Relaxed structures from a DFT study of Hf(NMe2)4 adsorbed on chlorinated rutile TiO2(110), with 2.6 terminal Cl and 2.6 bridging Cl per nm²

They can include metastable forms and reference structures, such as a clean host or a free molecule. Learned potentials proposed many of the starting structures, and made any amorphous part.

A slab (C8Cl6H36HfN4O75Ti36), relaxed in r2SCAN+rVV10 with the first 54 atoms held:
166
Lattice="10.9719 0 0 3.3121 10.4601 0 0 0 35" pbc="T T F"
H 0.694 0.504 5
H 3.074 2.247 5
H 5.455 3.991 5
H 7.835 5.734 5
H 10.216 7.477 5
H 12.597 9.221 5
H 6.2 1.511 5.433
O 2.484 1.582 5.391
O 4.865 3.325 5.391
H 8.581 3.255 5.433
H 10.962 4.998 5.433
O 7.245 5.068 5.391
H 2.371 6.741 5.433
O 9.626 6.812 5.391
H 4.751 8.485 5.433
O 12.007 8.555 5.391
H 7.132 10.228 5.433
O 3.415 10.299 5.391
O 6.676 0.872 6.001
O 9.057 2.615 6.001
O 11.438 4.358 6.001
O 2.846 6.102 6.001
O 5.227 7.845 6.001
O 7.608 9.588 6.001
Ti 0 0 7.27
Ti 5.486 0 7.27
O 9.032 0.152 7.27
O 4.321 1.591 7.27
Ti 2.381 1.743 7.27
Ti 7.867 1.743 7.27
O 11.413 1.895 7.27
O 6.701 3.335 7.27
Ti 4.761 3.487 7.27
Ti 10.247 3.487 7.27
O 2.821 3.639 7.27
O 9.082 5.078 7.27
Ti 1.656 5.23 7.27
Ti 7.142 5.23 7.27
O 5.202 5.382 7.27
O 11.463 6.821 7.27
Ti 4.037 6.973 7.27
Ti 9.523 6.973 7.27
O 7.583 7.125 7.27
O 2.871 8.565 7.27
Ti 6.417 8.717 7.27
Ti 11.903 8.717 7.27
O 9.963 8.869 7.27
O 5.252 10.308 7.27
O 6.676 0.872 8.538
O 9.057 2.615 8.538
O 11.438 4.358 8.538
O 2.846 6.102 8.538
O 5.227 7.845 8.538
O 7.608 9.588 8.538
O 0.034 0.002 9.28
O 2.417 1.744 9.316
O 4.759 3.452 9.306
O 7.163 5.217 9.287
O 9.546 6.969 9.297
O 11.907 8.701 9.288
Ti 5.91 4.31 10.441
Ti 13.111 9.576 10.367
O 8.629 0.709 10.529
Ti 1.291 0.925 10.499
O 11 2.453 10.54
Ti 9.071 2.619 10.53
O 2.417 4.202 10.546
O 9.503 4.489 10.548
O 4.8 5.946 10.527
Ti 2.856 6.094 10.536
Ti 8.357 6.116 10.487
O 11.893 6.247 10.536
O 7.181 7.687 10.534
O 3.296 7.993 10.532
O 9.565 9.436 10.544
Ti 7.611 9.591 10.509
O 5.687 9.732 10.544
Ti 6.697 0.849 10.554
O 4.765 1.009 10.578
O 7.138 2.751 10.551
Ti 11.461 4.345 10.577
Ti 5.234 7.832 10.625
Ti 10.67 7.781 10.6
Ti 3.598 2.619 10.73
O 4.8 3.499 11.846
O 7.164 5.215 11.775
O 9.534 6.964 11.827
O 11.924 8.726 11.814
O 14.273 10.447 11.79
O 2.382 1.722 11.861
O 11.463 4.36 12.503
O 2.849 6.098 12.494
O 5.225 7.845 12.537
O 7.616 9.569 12.507
O 6.725 0.862 12.586
O 9.074 2.573 12.574
Ti 7.159 5.224 13.542
Ti 11.889 8.734 13.607
Ti 3.326 10.449 13.56
Ti 7.888 1.757 13.687
O 11.413 1.86 13.846
O 6.752 3.34 13.835
Ti 10.405 3.577 13.846
O 9.082 5.072 13.823
O 5.261 5.394 13.783
Ti 3.934 6.902 13.783
O 7.576 7.083 13.817
Ti 6.48 8.732 13.785
O 5.218 10.276 13.837
O 9.059 0.127 13.918
O 4.346 1.599 13.872
O 2.858 3.6 13.867
O 11.47 6.86 13.888
O 2.87 8.576 13.854
O 9.993 8.858 13.86
Ti 8.688 10.395 13.889
Ti 2.382 1.725 14.024
Ti 4.784 3.512 13.988
Ti 1.694 5.234 13.959
Ti 9.539 6.95 14.016
O 11.477 4.368 15.034
O 2.877 6.095 15.016
O 7.581 9.555 14.997
Cl 5.247 7.801 15.646
Cl 6.669 0.789 15.67
Cl 9.096 2.679 15.655
H 12.459 8.208 15.949
H 3.384 10.004 16.146
Cl 4.942 3.701 16.22
Cl 2.31 1.652 16.257
Cl 9.387 6.922 16.258
C 12.27 8.433 17.02
H 11.492 9.206 17.072
H 9.945 0.431 17.228
C 14.003 10.088 17.193
H 11.872 7.513 17.446
H 3.083 5.793 17.483
H 6.669 6.226 17.699
N 13.484 8.836 17.678
H 6.92 8.69 17.765
H 3.907 10.409 17.765
H 12.502 5.087 17.924
C 2.544 5.285 18.299
H 3.046 4.32 18.45
C 6.179 6.284 18.682
C 6.425 8.668 18.746
H 5.473 5.456 18.758
N 5.513 7.552 18.859
H 5.903 9.62 18.883
Hf 3.468 7.834 19.167
H 6.967 6.143 19.437
N 2.536 6.094 19.51
H 7.217 8.608 19.508
H 10.065 0.274 20.057
H 11.761 5.267 20.35
C 1.838 5.47 20.607
N 3.362 9.029 20.802
H 2.298 4.511 20.883
C 13.807 10.361 20.987
H 0.306 0.602 21.311
H 12.823 6.12 21.485
H 4.324 7.471 21.84
H 13.02 10.378 21.755
C 3.94 8.483 22.014
H 4.781 9.093 22.374
H 3.2 8.422 22.825

A slab (C8Cl6H36HfN4O75Ti36, net moment 2 μB), relaxed in r2SCAN+rVV10 with the first 54 atoms held:
166
Lattice="10.9719 0 0 3.3121 10.4601 0 0 0 35" pbc="T T F"
H 0.694 0.504 5
H 3.074 2.247 5
H 5.455 3.991 5
H 7.835 5.734 5
H 10.216 7.477 5
H 12.597 9.221 5
H 6.2 1.511 5.433
O 2.484 1.582 5.391
O 4.865 3.325 5.391
H 8.581 3.255 5.433
H 10.962 4.998 5.433
O 7.245 5.068 5.391
H 2.371 6.741 5.433
O 9.626 6.812 5.391
H 4.751 8.485 5.433
O 12.007 8.555 5.391
H 7.132 10.228 5.433
O 3.415 10.299 5.391
O 6.676 0.872 6.001
O 9.057 2.615 6.001
O 11.438 4.358 6.001
O 2.846 6.102 6.001
O 5.227 7.845 6.001
O 7.608 9.588 6.001
Ti 0 0 7.27
Ti 5.486 0 7.27
O 9.032 0.152 7.27
O 4.321 1.591 7.27
Ti 2.381 1.743 7.27
Ti 7.867 1.743 7.27
O 11.413 1.895 7.27
O 6.701 3.335 7.27
Ti 4.761 3.487 7.27
Ti 10.247 3.487 7.27
O 2.821 3.639 7.27
O 9.082 5.078 7.27
Ti 1.656 5.23 7.27
Ti 7.142 5.23 7.27
O 5.202 5.382 7.27
O 11.463 6.821 7.27
Ti 4.037 6.973 7.27
Ti 9.523 6.973 7.27
O 7.583 7.125 7.27
O 2.871 8.565 7.27
Ti 6.417 8.717 7.27
Ti 11.903 8.717 7.27
O 9.963 8.869 7.27
O 5.252 10.308 7.27
O 6.676 0.872 8.538
O 9.057 2.615 8.538
O 11.438 4.358 8.538
O 2.846 6.102 8.538
O 5.227 7.845 8.538
O 7.608 9.588 8.538
O 0.038 0.004 9.289
O 2.418 1.745 9.331
O 4.76 3.454 9.318
O 7.166 5.223 9.303
O 9.541 6.968 9.319
O 11.896 8.694 9.298
Ti 5.938 4.332 10.418
Ti 13.109 9.578 10.367
O 8.633 0.708 10.544
Ti 1.276 0.91 10.522
Ti 6.691 0.862 10.529
Ti 9.072 2.607 10.495
Ti 11.455 4.349 10.538
O 4.801 5.938 10.545
Ti 2.846 6.087 10.494
Ti 8.378 6.115 10.526
O 11.891 6.255 10.549
Ti 5.236 7.834 10.518
O 3.293 7.995 10.548
Ti 7.627 9.586 10.472
O 4.759 1.018 10.585
O 11.008 2.451 10.566
O 7.132 2.758 10.571
O 2.423 4.197 10.556
O 9.504 4.497 10.573
O 7.176 7.68 10.559
Ti 10.679 7.799 10.585
O 9.567 9.431 10.557
O 5.677 9.728 10.567
Ti 3.573 2.596 10.663
O 7.158 5.203 11.806
O 11.925 8.734 11.829
O 14.261 10.452 11.798
O 2.393 1.718 11.881
O 4.791 3.497 11.884
O 9.535 6.968 11.874
O 2.839 6.08 12.541
O 7.643 9.584 12.525
O 6.725 0.869 12.641
O 9.068 2.581 12.62
O 11.476 4.381 12.55
O 5.213 7.818 12.582
Ti 7.157 5.215 13.568
Ti 11.908 8.725 13.608
Ti 3.326 10.45 13.555
Ti 7.891 1.748 13.724
Ti 3.974 6.906 13.657
Ti 6.519 8.764 13.708
O 11.416 1.858 13.838
Ti 4.77 3.483 13.779
Ti 10.39 3.565 13.805
O 5.255 5.405 13.802
O 2.881 8.563 13.833
O 5.214 10.253 13.819
O 4.35 1.602 13.903
O 6.734 3.345 13.905
O 2.841 3.596 13.888
O 9.081 5.073 13.852
O 11.491 6.864 13.927
O 7.565 7.08 13.859
O 10.002 8.865 13.882
Ti 8.723 10.385 13.945
O 9.072 0.117 13.963
Ti 2.381 1.718 13.987
Ti 1.656 5.21 14.009
Ti 9.539 6.953 13.96
O 7.562 9.538 15.005
O 11.473 4.358 15.058
O 2.906 6.075 15.153
Cl 6.654 0.797 15.741
Cl 9.13 2.659 15.696
Cl 5.169 7.819 15.73
H 13.664 8.791 16.025
Cl 2.258 1.521 16.242
Cl 4.805 3.85 16.236
Cl 9.45 6.964 16.261
H 11.896 8.617 16.262
C 12.881 8.687 16.768
H 6.655 6.064 16.971
Hf 3.512 6.065 17.15
H 12.847 9.619 17.351
H 11.532 5.369 17.454
H 11.719 3.622 17.585
N 13.116 7.534 17.615
H 6.974 4.525 17.76
C 6.773 5.579 17.936
H 6.687 8.033 17.879
C 11.958 4.576 18.066
N 2.431 4.723 18.208
H 11.15 7.605 18.378
H 7.62 6.032 18.459
H 5.484 9.065 18.634
H 2.56 2.674 18.663
N 5.534 5.664 18.728
C 12.189 7.592 18.732
C 6.021 8.122 18.731
N 5.007 7.051 18.753
C 2.948 3.635 19.018
H 4.033 3.579 18.966
H 11.466 4.593 19.051
H 12.338 8.512 19.319
H 12.31 6.737 19.394
H 6.599 8.129 19.661
H 3.625 8.202 19.77
H 6.198 4.086 19.876
C 4.149 7.265 19.929
H 3.411 6.469 20.007
H 2.643 3.748 20.072
C 5.816 5.091 20.05
H 6.583 5.663 20.587
H 4.917 5.01 20.653
H 4.739 7.325 20.849
